Relaxed structures from a DFT study of cyclo[CH2CH2CH2CH2CHCH] adsorbed on Mo(321)

They can include metastable forms and reference structures, such as a clean host or a free molecule. Learned potentials proposed many of the starting structures, and made any amorphous part.

A slab (C6H10Mo66), relaxed in rev-vdW-DF2 with the first 30 atoms held:
82
Lattice="9.9571 0 0 -1.9914 11.1768 0 0 0 25" pbc="T T F"
Mo 0 0 6
Mo 7.966 1.863 6
Mo 5.974 3.726 6
Mo 3.983 5.588 6
Mo 1.991 7.451 6
Mo 0 9.314 6
Mo 2.987 0.532 6.841
Mo 0.996 2.395 6.841
Mo 8.961 4.258 6.841
Mo 6.97 6.121 6.841
Mo 4.978 7.983 6.841
Mo 2.987 9.846 6.841
Mo 5.974 1.065 7.683
Mo 3.983 2.927 7.683
Mo 1.991 4.79 7.683
Mo 0 6.653 7.683
Mo 7.966 8.516 7.683
Mo 5.974 10.379 7.683
Mo 8.961 1.597 8.525
Mo 6.97 3.46 8.525
Mo 4.978 5.322 8.525
Mo 2.987 7.185 8.525
Mo 0.996 9.048 8.525
Mo -0.996 10.911 8.525
Mo 3.983 0.266 9.366
Mo 1.991 2.129 9.366
Mo 0 3.992 9.366
Mo 7.966 5.854 9.366
Mo 5.974 7.717 9.366
Mo 3.983 9.58 9.366
Mo 6.992 0.789 10.208
Mo 4.99 2.662 10.223
Mo 3.009 4.513 10.228
Mo 1.024 6.381 10.225
Mo -0.969 8.243 10.207
Mo 6.991 10.107 10.21
Mo 0.042 1.31 11.064
Mo 8.001 3.174 11.063
Mo 6.004 5.035 11.074
Mo 4.03 6.88 11.082
Mo 2.034 8.756 11.071
Mo 0.046 10.619 11.067
Mo 3.025 1.844 11.909
Mo 1.021 3.7 11.871
Mo -0.961 5.576 11.898
Mo 7.008 7.422 11.921
Mo 5.017 9.287 11.898
Mo 3.029 11.146 11.899
Mo 6.016 2.341 12.746
Mo 8.005 0.517 12.764
Mo 3.999 4.268 12.839
Mo 1.997 6.097 12.756
Mo 0.02 7.979 12.781
Mo 8.001 9.845 12.753
Mo 0.992 1.097 13.496
Mo 8.941 2.945 13.475
Mo 6.939 4.751 13.505
Mo 2.96 8.542 13.469
Mo 0.984 10.392 13.502
Mo 4.985 6.639 13.574
Mo 4.037 1.546 14.24
Mo -0.053 5.319 14.199
Mo 7.99 7.208 14.219
Mo 5.981 9.085 14.196
Mo 3.955 10.896 14.243
Mo 1.977 3.382 14.255
C 5.008 4.881 15.133
H 5.992 4.331 15.314
C 3.915 3.797 15.383
H 4.63 7.059 15.563
H 4.502 2.89 15.761
H 1.729 3.867 16.138
C 5.014 6.092 16.075
H 2.334 6.191 16.178
C 2.839 4.099 16.442
H 6.055 6.32 16.351
C 2.755 5.533 16.961
H 2.964 3.393 17.28
C 4.143 6.015 17.33
H 2.067 5.564 17.821
H 4.106 7.009 17.803
H 4.614 5.325 18.054

A slab (C6H10Mo66), relaxed in rev-vdW-DF2 with the first 30 atoms held:
82
Lattice="9.9571 0 0 -1.9914 11.1768 0 0 0 25" pbc="T T F"
Mo 0 0 6
Mo 7.966 1.863 6
Mo 5.974 3.726 6
Mo 3.983 5.588 6
Mo 1.991 7.451 6
Mo 0 9.314 6
Mo 2.987 0.532 6.841
Mo 0.996 2.395 6.841
Mo 8.961 4.258 6.841
Mo 6.97 6.121 6.841
Mo 4.978 7.983 6.841
Mo 2.987 9.846 6.841
Mo 5.974 1.065 7.683
Mo 3.983 2.927 7.683
Mo 1.991 4.79 7.683
Mo 0 6.653 7.683
Mo 7.966 8.516 7.683
Mo 5.974 10.379 7.683
Mo 8.961 1.597 8.525
Mo 6.97 3.46 8.525
Mo 4.978 5.322 8.525
Mo 2.987 7.185 8.525
Mo 0.996 9.048 8.525
Mo -0.996 10.911 8.525
Mo 3.983 0.266 9.366
Mo 1.991 2.129 9.366
Mo 0 3.992 9.366
Mo 7.966 5.854 9.366
Mo 5.974 7.717 9.366
Mo 3.983 9.58 9.366
Mo 6.99 0.788 10.217
Mo 4.995 2.649 10.219
Mo 3.012 4.522 10.218
Mo 1.02 6.386 10.214
Mo -0.97 8.244 10.218
Mo 6.992 10.108 10.221
Mo 0.038 1.307 11.076
Mo 8.001 3.16 11.074
Mo 6.008 5.03 11.069
Mo 4.025 6.892 11.068
Mo 2.032 8.766 11.069
Mo 0.035 10.612 11.054
Mo 5 0.002 11.922
Mo 3.002 1.853 11.876
Mo 1.029 3.726 11.894
Mo -0.958 5.568 11.903
Mo 7.01 7.432 11.902
Mo 5.025 9.294 11.901
Mo 7.99 0.503 12.789
Mo 6.019 2.377 12.771
Mo 4.008 4.214 12.774
Mo 2.023 6.11 12.772
Mo 0.035 7.971 12.771
Mo 7.997 9.833 12.769
Mo 0.977 1.123 13.446
Mo 8.927 2.962 13.487
Mo 6.939 4.808 13.478
Mo 4.956 6.669 13.489
Mo 2.992 8.538 13.476
Mo 1.012 10.402 13.513
Mo 1.952 3.47 14.22
Mo -0.028 5.301 14.226
Mo 7.946 7.16 14.216
Mo 5.973 9 14.238
Mo 3.965 1.552 14.337
Mo 3.991 10.858 14.26
H 1.155 10.058 15.624
C 1.18 11.171 15.836
C 4.553 0.438 16.099
H 4.52 2.634 16.126
H 1.072 0.301 16.308
H 3.327 10.815 16.346
H 2.042 2.522 16.671
C 2.056 0.364 16.808
C 4.689 1.75 16.843
H 5.727 1.907 17.172
C 2.243 1.74 17.442
H 0.046 10.782 17.618
C 3.663 1.936 17.97
H 1.497 1.901 18.236
H 3.775 2.937 18.416
H 3.87 1.198 18.765

A slab (C6H10Mo66), relaxed in rev-vdW-DF2 with the first 30 atoms held:
82
Lattice="9.9571 0 0 -1.9914 11.1768 0 0 0 25" pbc="T T F"
Mo 0 0 6
Mo 7.966 1.863 6
Mo 5.974 3.726 6
Mo 3.983 5.588 6
Mo 1.991 7.451 6
Mo 0 9.314 6
Mo 2.987 0.532 6.841
Mo 0.996 2.395 6.841
Mo 8.961 4.258 6.841
Mo 6.97 6.121 6.841
Mo 4.978 7.983 6.841
Mo 2.987 9.846 6.841
Mo 5.974 1.065 7.683
Mo 3.983 2.927 7.683
Mo 1.991 4.79 7.683
Mo 0 6.653 7.683
Mo 7.966 8.516 7.683
Mo 5.974 10.379 7.683
Mo 8.961 1.597 8.525
Mo 6.97 3.46 8.525
Mo 4.978 5.322 8.525
Mo 2.987 7.185 8.525
Mo 0.996 9.048 8.525
Mo -0.996 10.911 8.525
Mo 3.983 0.266 9.366
Mo 1.991 2.129 9.366
Mo 0 3.992 9.366
Mo 7.966 5.854 9.366
Mo 5.974 7.717 9.366
Mo 3.983 9.58 9.366
Mo 6.991 0.789 10.221
Mo 5.001 2.653 10.218
Mo 3.008 4.523 10.214
Mo 1.019 6.382 10.216
Mo -0.974 8.244 10.221
Mo 6.993 10.104 10.218
Mo 0.023 10.625 11.046
Mo 0.039 1.302 11.072
Mo 8.005 3.172 11.069
Mo 6.012 5.027 11.066
Mo 4.019 6.906 11.076
Mo 2.036 8.755 11.075
Mo 3.011 1.861 11.894
Mo 1.039 3.709 11.9
Mo -0.959 5.565 11.899
Mo 7.007 7.426 11.907
Mo 5.012 9.297 11.913
Mo 3.014 11.173 11.881
Mo 8.022 0.53 12.764
Mo 6.005 2.363 12.781
Mo 4.016 4.236 12.774
Mo 2.019 6.12 12.776
Mo 0.016 7.969 12.756
Mo 7.987 9.827 12.778
Mo 1 1.103 13.482
Mo 8.937 2.953 13.484
Mo 6.944 4.797 13.486
Mo 4.956 6.681 13.482
Mo 0.989 10.389 13.456
Mo 2.964 8.558 13.552
Mo 1.987 3.444 14.243
Mo -0.026 5.292 14.218
Mo 7.956 7.137 14.217
Mo 5.964 9.013 14.218
Mo 3.944 1.665 14.272
Mo 3.884 10.866 14.279
H 1.065 9.833 15.486
C 2.194 9.822 15.631
C 4.601 0.043 15.996
H 6.794 0.13 16.241
H 2.453 7.707 16.157
H 3.742 0.701 16.307
C 2.489 8.702 16.642
H 4.649 8.728 16.613
C 5.838 0.198 16.866
H 5.882 1.217 17.279
C 3.829 8.893 17.349
H 1.681 8.696 17.402
C 3.967 10.292 17.947
H 3.955 8.122 18.125
H 4.93 10.394 18.474
H 3.169 10.453 18.694

A slab (C6H10Mo66), relaxed in rev-vdW-DF2 with the first 30 atoms held:
82
Lattice="9.9571 0 0 -1.9914 11.1768 0 0 0 25" pbc="T T F"
Mo 0 0 6
Mo 7.966 1.863 6
Mo 5.974 3.726 6
Mo 3.983 5.588 6
Mo 1.991 7.451 6
Mo 0 9.314 6
Mo 2.987 0.532 6.841
Mo 0.996 2.395 6.841
Mo 8.961 4.258 6.841
Mo 6.97 6.121 6.841
Mo 4.978 7.983 6.841
Mo 2.987 9.846 6.841
Mo 5.974 1.065 7.683
Mo 3.983 2.927 7.683
Mo 1.991 4.79 7.683
Mo 0 6.653 7.683
Mo 7.966 8.516 7.683
Mo 5.974 10.379 7.683
Mo 8.961 1.597 8.525
Mo 6.97 3.46 8.525
Mo 4.978 5.322 8.525
Mo 2.987 7.185 8.525
Mo 0.996 9.048 8.525
Mo -0.996 10.911 8.525
Mo 3.983 0.266 9.366
Mo 1.991 2.129 9.366
Mo 0 3.992 9.366
Mo 7.966 5.854 9.366
Mo 5.974 7.717 9.366
Mo 3.983 9.58 9.366
Mo 6.991 0.8 10.216
Mo 5.002 2.661 10.217
Mo 3.01 4.523 10.219
Mo 1.015 6.383 10.219
Mo -0.981 8.243 10.217
Mo 6.987 10.113 10.212
Mo 0.037 1.299 11.07
Mo 8.007 3.172 11.071
Mo 6.019 5.035 11.064
Mo 4.014 6.898 11.066
Mo 2.031 8.754 11.069
Mo 0.037 10.615 11.064
Mo 6.969 7.451 11.84
Mo 3.02 1.846 11.905
Mo 1.03 3.714 11.905
Mo -0.961 5.581 11.92
Mo 4.998 9.316 11.874
Mo 3.019 11.168 11.901
Mo 7.977 0.504 12.768
Mo 5.995 2.38 12.774
Mo 4.009 4.244 12.765
Mo 2.014 6.101 12.785
Mo 0.005 7.952 12.785
Mo 7.96 9.795 12.783
Mo 4.986 6.692 13.444
Mo 0.961 1.081 13.472
Mo 8.934 2.95 13.483
Mo 6.958 4.841 13.48
Mo 2.984 8.555 13.473
Mo 0.961 10.398 13.466
Mo 3.94 1.574 14.223
Mo 1.967 3.437 14.229
Mo 3.943 10.895 14.206
Mo 0.011 5.256 14.26
Mo 7.96 7.15 14.329
Mo 6.066 9.022 14.331
H 6.33 10.226 15.96
H 0.128 8.502 16.056
H -1.245 10.526 16.066
C 7.015 8.072 16.246
C 8.292 7.325 16.482
H 6.143 7.481 16.562
C 6.896 9.527 16.696
C -0.436 8.116 16.927
H 8.134 6.394 17.039
C -1.743 10.236 17.011
H 0.251 7.433 17.453
H 6.22 9.56 17.569
H -1.957 11.169 17.556
C -0.808 9.319 17.799
H 0.103 9.871 18.083
H -1.295 8.985 18.733

A slab (C6H10Mo66), relaxed in rev-vdW-DF2 with the first 30 atoms held:
82
Lattice="9.9571 0 0 -1.9914 11.1768 0 0 0 25" pbc="T T F"
Mo 0 0 6
Mo 7.966 1.863 6
Mo 5.974 3.726 6
Mo 3.983 5.588 6
Mo 1.991 7.451 6
Mo 0 9.314 6
Mo 2.987 0.532 6.841
Mo 0.996 2.395 6.841
Mo 8.961 4.258 6.841
Mo 6.97 6.121 6.841
Mo 4.978 7.983 6.841
Mo 2.987 9.846 6.841
Mo 5.974 1.065 7.683
Mo 3.983 2.927 7.683
Mo 1.991 4.79 7.683
Mo 0 6.653 7.683
Mo 7.966 8.516 7.683
Mo 5.974 10.379 7.683
Mo 8.961 1.597 8.525
Mo 6.97 3.46 8.525
Mo 4.978 5.322 8.525
Mo 2.987 7.185 8.525
Mo 0.996 9.048 8.525
Mo -0.996 10.911 8.525
Mo 3.983 0.266 9.366
Mo 1.991 2.129 9.366
Mo 0 3.992 9.366
Mo 7.966 5.854 9.366
Mo 5.974 7.717 9.366
Mo 3.983 9.58 9.366
Mo 6.99 0.8 10.216
Mo 5.002 2.661 10.217
Mo 3.01 4.523 10.219
Mo 1.015 6.383 10.219
Mo -0.982 8.243 10.217
Mo 6.987 10.113 10.212
Mo 0.037 1.299 11.07
Mo 8.007 3.172 11.071
Mo 6.019 5.035 11.064
Mo 4.014 6.898 11.066
Mo 2.031 8.754 11.068
Mo 0.037 10.615 11.064
Mo 6.969 7.451 11.84
Mo 3.02 1.847 11.905
Mo 1.03 3.714 11.905
Mo -0.961 5.582 11.92
Mo 4.998 9.316 11.873
Mo 3.019 11.168 11.9
Mo 7.976 0.505 12.768
Mo 5.995 2.381 12.774
Mo 4.009 4.245 12.765
Mo 2.014 6.102 12.784
Mo 0.005 7.953 12.785
Mo 7.959 9.796 12.783
Mo 4.987 6.693 13.445
Mo 0.96 1.081 13.472
Mo 8.934 2.951 13.483
Mo 6.959 4.843 13.48
Mo 2.984 8.555 13.473
Mo 0.96 10.399 13.466
Mo 3.94 1.575 14.223
Mo 1.967 3.438 14.229
Mo 3.942 10.896 14.205
Mo 0.013 5.258 14.26
Mo 7.963 7.154 14.331
Mo 6.066 9.021 14.331
H 0.118 8.576 16.021
H 6.289 10.221 15.961
H -1.293 10.573 16.046
C 7.022 8.081 16.248
C 8.316 7.361 16.478
H 6.164 7.474 16.572
C 6.877 9.534 16.694
C -0.424 8.181 16.902
H 8.181 6.434 17.049
C -1.775 10.274 16.996
H 0.286 7.516 17.421
H 9.943 0.025 17.542
H 6.206 9.556 17.57
C -0.811 9.38 17.774
H 0.091 9.952 18.044
H -1.278 9.039 18.716
